Relaxed structures: I-42d AgInTe2(110) on Fm-3m PbTe(110)

1 cell of AgInTe2(110) on 2 of PbTe(110), with [1-1-1] along [1-1-2]; the film is strained by +2.6% and +0.2% in the plane and −1.6% along its normal. The learned potential PET-MAD placed the film on the substrate, for up to three pairs of terminations. DFT then relaxed up to 6 Å on each side of the interface, with the rest of the substrate held and the rest of the film rigid, and the same atoms of each slab alone.

The interface (10 Ag, 10 In, 20 Pb and 40 Te atoms), relaxed in r2SCAN+rVV10:
80
Lattice="4.6017 6.5078 0 -4.6017 6.5078 0 0 0 57.6" pbc="T T F"
Te -2.303 6.439 6.805
Te 2.298 6.439 6.805
Pb -2.302 3.416 6.982
Pb 2.299 3.416 6.982
Pb 0 6.506 8.913
Pb 4.601 6.506 8.913
Te -0.003 3.228 9.035
Te -0.003 9.736 9.035
Pb -2.301 3.254 11.446
Pb 2.301 3.254 11.446
Te -2.301 6.508 11.446
Te 2.301 6.508 11.446
Pb 0 0 13.747
Te 0 3.254 13.747
Pb 0 6.508 13.747
Te 0 9.762 13.747
Pb -2.301 3.254 16.048
Pb 2.301 3.254 16.048
Te -2.301 6.508 16.048
Te 2.301 6.508 16.048
Pb 0 0 18.349
Te 0 3.254 18.349
Pb 0 6.508 18.349
Te 0 9.762 18.349
Pb -2.301 3.254 20.65
Pb 2.301 3.254 20.65
Te -2.301 6.508 20.65
Te 2.301 6.508 20.65
Pb 0 0 22.951
Te 0 3.254 22.951
Pb 0 6.508 22.951
Te 0 9.762 22.951
Pb -2.256 3.289 25.346
Pb 2.235 3.322 25.311
Te -2.284 6.514 25.272
Te 2.285 6.513 25.263
Pb 0.036 0.178 27.434
Te 0.006 3.245 27.523
Pb -0.044 6.511 27.455
Te -0.016 9.709 27.53
Te -2.349 6.181 29.874
Te 2.384 5.973 29.968
Ag -0.106 4.493 30.113
In 0.167 10.833 30.103
Te 0.067 2.742 32.23
Ag -2.28 7.597 32.235
In 2.369 7.617 32.233
Te 0.026 9.176 32.325
In 0.057 4.374 34.51
Te -2.263 5.98 34.485
Te 2.362 6.003 34.539
Ag 0.04 10.909 34.492
Te 0.062 9.258 36.736
Te 0.036 2.726 36.793
In -2.245 7.63 36.766
Ag 2.339 7.652 36.783
Ag 0.04 4.401 39.014
Te 2.339 5.98 39.007
In 0.057 10.882 39.032
Te -2.24 6.003 39.061
Te 0.062 2.75 41.259
In 2.356 7.63 41.289
Ag -2.262 7.652 41.306
Te 0.036 9.234 41.316
Te -2.263 5.98 43.53
Ag 0.04 10.909 43.537
In 0.057 4.374 43.555
Te 2.362 6.003 43.583
Te 0.036 2.726 45.838
In -2.245 7.63 45.811
Ag 2.339 7.652 45.828
Te 0.062 9.258 45.781
Te -2.195 5.908 48.039
Te 2.184 5.911 48.026
In -0.01 10.971 48.032
Ag -0.026 4.01 48.324
Ag -2.448 8.16 49.576
In 2.46 8.185 49.608
Te 0.023 9.347 50.308
Te 0.013 2.793 50.794

The strained slab of I-42d AgInTe2(110) alone (10 Ag, 10 In and 20 Te atoms), relaxed in r2SCAN+rVV10:
40
Lattice="4.6017 6.5078 0 -4.6017 6.5078 0 0 0 34.56" pbc="T T F"
Te -2.301 6.052 6.669
Te 2.31 6.084 7.136
Ag -0.146 4.908 7.847
In 0.146 11.41 7.808
Ag -2.297 7.282 9.119
Te 0.106 2.667 9.398
In 2.303 7.707 9.404
Te -0.106 9.169 9.424
In 0.063 4.378 11.63
Te -2.256 5.984 11.605
Ag 0.047 10.913 11.612
Te 2.368 6.007 11.658
Te 0.042 2.73 13.913
In -2.239 7.634 13.886
Ag 2.346 7.656 13.903
Te 0.068 9.262 13.856
Ag 0.047 4.405 16.134
Te 2.346 5.984 16.127
Te -2.234 6.007 16.181
In 0.063 10.886 16.152
Te 0.068 2.754 18.378
In 2.363 7.634 18.408
Ag -2.256 7.656 18.425
Te 0.042 9.238 18.435
Te -2.256 5.984 20.649
In 0.063 4.378 20.674
Te 2.368 6.007 20.703
Ag 0.047 10.913 20.656
In -2.239 7.634 22.931
Ag 2.346 7.656 22.948
Te 0.068 9.262 22.901
Te 0.042 2.73 22.958
Te 2.191 5.915 25.146
Te -2.188 5.912 25.159
In -0.003 10.975 25.152
Ag -0.02 4.014 25.443
Ag -2.442 8.164 26.695
In 2.466 8.19 26.727
Te 0.029 9.351 27.428
Te 0.02 2.797 27.913
